Relaxed surfaces of Ca2Mn2As2O (C2/m)

Miller indices refer to the conventional cell with roughly a = 11.6 Å, b = 3.9 Å, c = 6.8 Å, beta = 120.0°. A slab's termination, or an adsorbate's site, needn't be the most stable one. Unless it was free, the lattice is the bulk crystal's, which may come from another functional.

A (111) slab (8 As, 8 Ca, 8 Mn and 4 O atoms), relaxed in r2SCAN with the first 14 atoms held:
28
Lattice="6.0594 0 0 2.0996 7.621 0 0 0 25.0716" pbc="T T F"
Mn 6.493 6.98 10.366
As 3.137 1.487 10.735
Ca 2.486 4.483 10.654
O 2.272 7.066 11.108
As 5.366 5.025 11.481
Ca 6.018 2.029 11.561
Mn 4.11 7.152 11.849
Mn 3.131 1.714 13.222
Ca 7.283 6.838 13.511
As 1.875 3.842 13.591
O 4.969 1.801 13.964
As 4.104 7.38 14.337
Ca 4.755 4.384 14.417
Mn 0.748 1.887 14.705
Mn 1.659 4.796 7.597
As 6.398 6.896 7.817
Ca 3.751 2.276 8.029
As 6.655 2.686 8.324
O 3.396 4.808 8.512
Ca 3.277 7.318 8.792
Mn 5.356 4.836 8.893
Mn 1.885 4.031 16.179
Ca 3.964 1.549 16.28
O 3.845 4.059 16.56
As 6.646 6.181 16.747
Ca 3.49 6.591 17.043
As 0.843 1.971 17.255
Mn 5.582 4.071 17.475

A (11-1) slab (16 As, 16 Ca, 16 Mn and 8 O atoms), relaxed in r2SCAN with the first 18 atoms held:
56
Lattice="6.0594 0 0 3.1898 12.822 0 0 0 28.6011" pbc="T T F"
As 6.327 6.194 12.555
As 4.892 12.605 12.555
As 5.194 2.2 12.651
As 3.759 8.611 12.651
Ca 3.148 5.704 13.413
Ca 7.773 12.115 13.413
Mn 6.321 4.081 13.887
Mn 4.886 10.492 13.887
O 2.1 3.459 14.301
O 6.724 9.87 14.301
Mn 3.938 2.838 14.714
Mn 2.503 9.249 14.714
Ca 1.051 1.215 15.188
Ca 5.675 7.626 15.188
As 3.931 0.725 16.046
As 5.065 4.718 15.95
As 2.497 7.136 16.046
As 3.63 11.129 15.95
Mn 6.359 6.266 7.821
Mn 4.892 12.072 8.162
O 9.081 12.195 8.151
As 2.443 7.157 8.327
Ca 3.147 4.092 8.618
Ca 8.264 10.278 8.666
As 6.09 4.133 8.953
As 2.736 1.297 9.136
As 5.29 9.879 9.337
Ca 5.671 1.095 9.457
Ca 4.446 7.195 10.284
Mn 1.49 5.787 10.382
Mn 6.249 11.995 10.502
O 3.177 4.826 11.012
O 7.949 11.134 11.113
Mn 5.13 4.304 11.288
Mn 3.831 10.749 11.295
Ca 2.279 2.615 11.834
Ca 6.937 9.18 11.923
Ca 1.887 4.15 16.678
Ca 6.544 10.715 16.766
Mn 4.992 2.581 17.307
Mn 3.694 9.026 17.313
O 0.875 2.195 17.488
O 5.646 8.504 17.589
Mn 2.574 1.335 18.099
Mn 7.334 7.543 18.219
Ca 4.378 6.135 18.317
Ca 3.152 12.235 19.144
As 3.534 3.451 19.264
As 6.087 12.032 19.465
As 2.734 9.196 19.649
Ca 6.619 3.051 19.935
Ca 5.677 9.238 19.982
As 6.381 6.172 20.274
O 5.802 1.134 20.45
Mn 3.932 1.257 20.439
Mn 2.465 7.063 20.781

A (001) slab (6 As, 6 Ca, 6 Mn and 3 O atoms), relaxed in r2SCAN with the first 7 atoms held:
21
Lattice="3.9115 0 0 -1.9557 5.7351 0 0 0 30.4038" pbc="T T F"
As 0 0.42 13.39
Ca 1.956 3.111 13.497
Mn 0 5.494 14.797
O 0 3.552 15.202
Mn 0 1.61 15.607
Ca 1.956 3.993 16.907
As 1.956 0.95 17.014
As 1.956 2.64 7.446
Ca 0 5.138 7.782
Mn 0 1.942 8.851
O 1.956 5.689 9.24
Mn 1.956 3.723 9.734
Ca 1.956 0.445 11.048
As 0 3.106 11.138
As 0 3.999 19.266
Ca 0 0.925 19.356
Mn 1.956 3.382 20.67
O 1.956 1.416 21.163
Mn 0 5.162 21.553
Ca 0 1.967 22.621
As 1.956 4.465 22.958

A (40-1) slab (8 As, 8 Ca, 8 Mn and 4 O atoms), relaxed in r2SCAN with the first 12 atoms held:
28
Lattice="3.9115 0 0 1.9557 11.8386 0 0 0 25.3092" pbc="T T F"
Ca 3.911 1.081 10.99
As 3.911 7.087 11.177
O 3.911 11.175 11.23
As 1.956 3.425 11.284
Ca 1.956 9.431 11.471
Mn 3.911 4.746 12.103
Mn 3.911 11.353 13.207
Ca 1.956 6.669 13.838
As 3.911 0.836 14.025
O 3.911 4.924 14.079
As 3.911 9.013 14.132
Ca 1.956 3.18 14.32
Mn 3.911 0.163 7.587
As 1.956 1.53 8.237
Ca 3.911 7.33 8.297
O 1.956 5.662 8.394
As 1.956 9.626 8.374
Ca 3.911 3.918 8.691
Mn 3.911 10.951 9.207
Mn 1.956 5.77 10.359
Mn 1.956 10.329 14.951
Mn 3.911 5.148 16.102
Ca 1.956 0.345 16.617
As 1.956 6.474 16.935
O 1.956 10.437 16.915
Ca 3.911 8.771 17.013
As 3.911 2.731 17.072
Mn 1.956 4.098 17.722
